Relaxed structures: P6422 TaSi2(0001) on P63/mmc Pr(0001)

4 cells of TaSi2(0001) on 7 of Pr(0001), with [11-20] along [5-4-10]; the film is strained by +3.4% and +3.4% in the plane and −1.2% along its normal. The learned potential PET-MAD placed the film on the substrate, for up to three pairs of terminations. DFT then relaxed up to 6 Å on each side of the interface, with the rest of the substrate held and the rest of the film rigid, and the same atoms of each slab alone.

The interface (28 Pr, 48 Si and 24 Ta atoms), relaxed in r2SCAN+rVV10:
100
Lattice="-1.8636 9.6834 0 -7.4543 -6.4556 0 0 0 35.84" pbc="T T F"
Pr -7.449 -4.309 6.873
Pr -5.586 -1.082 6.873
Pr -1.859 -1.082 6.873
Pr -7.449 2.146 6.873
Pr -3.722 2.146 6.873
Pr -5.586 5.374 6.873
Pr -1.859 5.374 6.873
Pr -5.581 -3.237 9.659
Pr -7.445 -0.009 9.659
Pr -3.718 -0.009 9.659
Pr -9.308 3.219 9.659
Pr -5.581 3.219 9.659
Pr -1.854 3.219 9.659
Pr -3.718 6.447 9.659
Pr -7.471 -4.242 12.611
Pr -5.584 -1.015 12.648
Pr -7.444 2.221 12.685
Pr -3.719 2.262 12.659
Pr -5.63 5.504 12.748
Pr -1.864 5.537 12.679
Pr -1.877 -0.968 12.801
Pr -5.55 1.156 15.489
Pr -7.378 -2.174 15.719
Pr -7.128 4.333 15.734
Pr -3.762 4.698 15.661
Pr -3.948 -1.875 15.784
Pr -1.891 1.288 15.901
Pr -1.711 7.685 15.908
Si -4.238 0.169 18.134
Si -6.715 2.239 18.099
Si -5.522 -2.706 18.229
Si -5.417 5.09 18.21
Si -2.544 5.497 18.228
Si -0.818 3.27 18.318
Ta -2.534 -2.029 18.45
Ta -7.286 -0.431 18.436
Ta -3.513 2.837 18.399
Ta -6.494 -5.294 18.474
Si -1.708 0.586 18.569
Si -1.7 8.183 18.621
Ta -5.455 1.171 20.41
Si -4.64 3.855 20.434
Si -7.412 -4.206 20.546
Ta -4.507 -3.668 20.524
Si -6.233 -1.522 20.46
Si -3.659 -0.995 20.485
Si -2.599 1.775 20.542
Si -7.212 3.356 20.496
Ta -1.718 4.411 20.526
Si -3.475 6.559 20.518
Si -8.274 0.567 20.57
Ta -0.791 -0.427 20.689
Si -5.848 -0.216 22.649
Si -5.025 2.565 22.645
Ta -6.831 -2.837 22.677
Si -4.08 -2.253 22.677
Ta -3.105 0.366 22.679
Si -0.36 1.022 22.73
Ta -7.767 1.987 22.682
Si -2.138 3.007 22.691
Si -6.79 4.605 22.679
Ta -4.042 5.186 22.667
Si -1.285 5.791 22.703
Si -3.06 7.782 22.72
Si -5.418 -2.537 24.845
Si -4.527 0.044 24.846
Si -1.69 0.691 24.845
Si -6.349 2.305 24.845
Si -0.8 3.272 24.846
Si -5.459 4.886 24.846
Si -2.622 5.533 24.845
Si -1.732 8.114 24.846
Ta -6.367 -5.281 24.852
Ta -2.64 -2.053 24.852
Ta -7.299 -0.439 24.852
Ta -3.572 2.789 24.852
Si -7.366 -4.223 26.988
Ta -4.506 -3.667 26.999
Si -6.303 -1.502 26.99
Si -3.639 -0.995 26.988
Ta -0.779 -0.439 26.999
Si -8.298 0.619 26.988
Ta -5.438 1.175 26.999
Si -2.575 1.725 26.99
Si -7.234 3.339 26.99
Si -4.571 3.847 26.988
Ta -1.711 4.402 26.999
Si -3.507 6.567 26.99
Ta -6.837 -2.864 29.038
Ta -3.11 0.364 29.038
Ta -7.769 1.978 29.038
Ta -4.042 5.205 29.038
Si -3.984 -2.258 29.16
Si -5.968 -0.231 29.157
Si -0.257 0.97 29.16
Si -4.915 2.584 29.16
Si -2.241 2.997 29.157
Si -6.9 4.611 29.157
Si -1.188 5.811 29.16
Si -3.173 7.838 29.157

The strained slab of P6422 TaSi2(0001) alone (48 Si and 24 Ta atoms), relaxed in r2SCAN+rVV10:
72
Lattice="-1.8636 9.6834 0 -7.4543 -6.4556 0 0 0 24" pbc="T T F"
Si -7.703 -3.723 6.513
Si -5.285 -3.352 6.501
Si -3.325 -0.366 6.502
Si -0.908 -0.007 6.516
Si -8.647 1.119 6.519
Si -6.232 1.482 6.5
Si -4.279 4.467 6.507
Si -1.858 4.837 6.513
Ta -6.743 -1.134 6.713
Ta -2.818 2.25 6.713
Ta -7.66 3.713 6.714
Ta -3.76 7.087 6.714
Si -5.585 -2.111 8.72
Si -3.048 -1.618 8.723
Ta -4.781 0.556 8.692
Si -6.514 2.731 8.724
Si -3.977 3.224 8.721
Ta -5.713 5.398 8.696
Si -6.731 -4.836 8.765
Si -7.667 0.01 8.764
Si -1.895 1.103 8.764
Ta -1.055 3.784 8.819
Si -2.83 5.949 8.766
Ta -1.986 8.626 8.826
Si -7.145 -6.083 10.926
Ta -6.183 -3.467 10.907
Si -3.429 -2.895 10.896
Si -8.078 -1.244 10.924
Si -5.201 -0.833 10.894
Ta -2.445 -0.263 10.907
Ta -7.115 1.375 10.907
Si -4.36 1.945 10.895
Si -1.482 2.356 10.924
Si -6.131 4.008 10.895
Ta -3.377 4.579 10.907
Si -2.415 7.196 10.925
Si -7.598 -3.802 13.072
Si -4.761 -3.155 13.071
Ta -6.642 -1.057 13.078
Si -3.87 -0.574 13.072
Si -1.034 0.073 13.071
Si -8.53 1.04 13.072
Si -5.693 1.687 13.071
Ta -2.915 2.171 13.078
Ta -7.574 3.784 13.078
Si -4.802 4.268 13.072
Si -1.966 4.915 13.071
Ta -3.847 7.012 13.078
Si -6.71 -4.841 15.215
Si -5.646 -2.121 15.216
Si -2.983 -1.613 15.215
Si -7.642 0.001 15.215
Ta -4.781 0.556 15.225
Si -1.919 1.107 15.216
Si -6.578 2.721 15.216
Si -3.914 3.229 15.215
Ta -1.054 3.784 15.225
Ta -5.713 5.398 15.225
Si -2.851 5.949 15.216
Ta -1.986 8.626 15.225
Ta -6.181 -3.482 17.265
Ta -2.454 -0.255 17.265
Ta -7.112 1.359 17.265
Ta -3.385 4.587 17.265
Si -7.054 -6.104 17.387
Si -3.327 -2.876 17.387
Si -7.986 -1.262 17.387
Si -5.312 -0.849 17.383
Si -4.259 1.965 17.387
Si -1.585 2.379 17.383
Si -6.244 3.993 17.383
Si -2.516 7.22 17.383
